Relaxed structures from a DFT study of the aqueous cleavage of the Si-N bond of Si(OH)2-NH in the ring Si(OH)2NH(SiH2NH)3 (a cluster model of silicon nitride) by OH⁻; 3 further explicit waters

They can include metastable forms and fragments. Learned potentials proposed many of the starting structures.

The reactants' complex (19 H, 4 N, 6 O and 4 Si atoms, charge -1, singlet), relaxed in B3LYP-D4 in a continuum of water:
33
pbc="F F F"
O 0.897 0.414 -2.695
Si 0.453 0.449 -1.092
O -1.138 0.385 -0.914
N 1.204 1.878 -0.468
Si 2.014 2.052 1.042
N 1.13 1.443 2.4
Si 1.244 -0.121 3.112
N 0.206 -1.309 2.375
Si 0.493 -2.043 0.821
N 1.178 -0.892 -0.254
O -2.193 0.341 1.529
O -2.387 -1.566 -2.094
O -0.549 -1.498 -4.103
O -2.519 2.557 -1.534
H 0.425 -0.258 -3.241
H -1.828 0.397 0.599
H 1.048 2.742 -0.988
H 2.272 3.506 1.204
H 3.303 1.316 1.077
H 0.251 1.933 2.587
H 0.841 -0.069 4.538
H 2.67 -0.515 2.993
H -0.329 -1.878 3.036
H 1.464 -3.166 0.918
H -0.804 -2.588 0.35
H 2.162 -1.057 -0.471
H -1.501 -0.176 1.985
H -1.917 -0.812 -1.602
H -2.287 -2.337 -1.516
H -1.249 -1.637 -3.412
H -0.07 -2.339 -4.15
H -2.498 3.108 -0.738
H -1.984 1.743 -1.293

The products' complex (19 H, 4 N, 6 O and 4 Si atoms, charge -1, singlet), relaxed in B3LYP-D4 in a continuum of water:
33
pbc="F F F"
O -1.422 2.593 2.102
Si -0.946 1.162 1.371
O 0.33 0.695 2.314
N -2.218 0.004 1.585
Si -3.12 -0.935 0.46
N -2.097 -1.837 -0.604
Si -0.498 -2.408 -0.305
N 0.684 -1.254 -0.8
Si 2.289 -1.452 -1.356
N 3.453 -1.161 -0.087
O 1.579 2.616 -0.863
O -2.094 1.588 -2.287
O 2.773 1.251 1.236
O -0.57 1.322 -0.167
H -2.227 2.995 1.744
H 4.421 -1.036 -0.393
H 2.458 1.826 0.498
H -3.996 -0.133 -0.439
H -4.003 -1.796 1.292
H -2.376 -1.806 -1.586
H -0.439 -2.701 1.151
H -0.226 -3.667 -1.043
H 0.376 -0.284 -0.603
H 2.637 -0.468 -2.41
H 2.383 -2.829 -1.913
H 3.45 -1.829 0.688
H 3.039 0.407 0.783
H -1.542 1.475 -1.453
H -2.523 -0.118 2.553
H 1.419 3.563 -0.738
H 0.712 2.16 -0.605
H -2.94 1.164 -2.083
H 1.234 0.893 1.957

An intermediate (19 H, 4 N, 6 O and 4 Si atoms, charge -1, singlet), relaxed in B3LYP-D4 in a continuum of water:
33
pbc="F F F"
O -0.366 1.595 0.224
Si 0.624 0.58 -0.917
O 1.617 -0.507 -1.955
N 1.225 -0.233 0.522
Si 1.002 0.531 2.061
N -0.596 0.431 2.72
Si -2.106 0.949 2.062
N -2.689 0.149 0.63
Si -2.386 0.612 -1.023
N -0.876 0.12 -1.678
O 4.264 -0.53 -1.359
O 0.561 -3.079 -1.669
O -0.838 -2.282 0.714
O 1.409 1.988 -1.455
H -0.269 2.551 0.13
H 3.295 -0.518 -1.578
H 1.996 -0.891 0.429
H 1.841 -0.256 3.017
H 1.534 1.917 2.11
H -0.683 -0.192 3.523
H -3.099 0.567 3.112
H -2.181 2.424 1.932
H -3.559 -0.367 0.771
H -3.433 -0.111 -1.807
H -2.649 2.062 -1.221
H -0.88 -0.639 -2.355
H -1.596 -1.664 0.657
H -0.045 -2.933 -0.914
H -0.079 -1.65 0.725
H 4.352 0.091 -0.621
H 2.12 1.817 -2.087
H 0.978 -2.194 -1.796
H 1.514 -0.339 -2.903

An intermediate (19 H, 4 N, 6 O and 4 Si atoms, charge -1, singlet), relaxed in B3LYP-D4 in a continuum of water:
33
pbc="F F F"
O -1.932 1.993 -0.694
Si -1.098 0.488 -0.489
O 0.382 1.25 -0.805
N -1.643 0.21 1.143
Si -1.68 1.401 2.381
N -0.217 2.328 2.444
Si 1.419 1.792 2.307
N 1.492 0.08 2.08
Si 1.675 -0.895 0.679
N 0.184 -1.164 -0.27
O -1.897 -0.305 -1.709
O 0.983 -2.199 -2.847
O 1.674 0.325 -3.163
O -1.45 -2.88 -2.558
H -2.889 1.925 -0.575
H 0.288 2.21 -0.894
H -1.52 -0.729 1.518
H -1.923 0.641 3.639
H -2.775 2.394 2.242
H -0.339 3.313 2.687
H 2.152 2.132 3.558
H 2.129 2.444 1.181
H 1.329 -0.461 2.933
H 2.117 -2.231 1.15
H 2.666 -0.327 -0.251
H -0.355 -1.946 0.116
H -1.717 -1.252 -1.922
H 0.484 -1.501 -1.218
H 1.671 -2.862 -2.695
H 1.462 -0.657 -3.071
H 1.273 0.716 -2.36
H -0.438 -2.702 -2.69
H -1.506 -3.535 -1.847
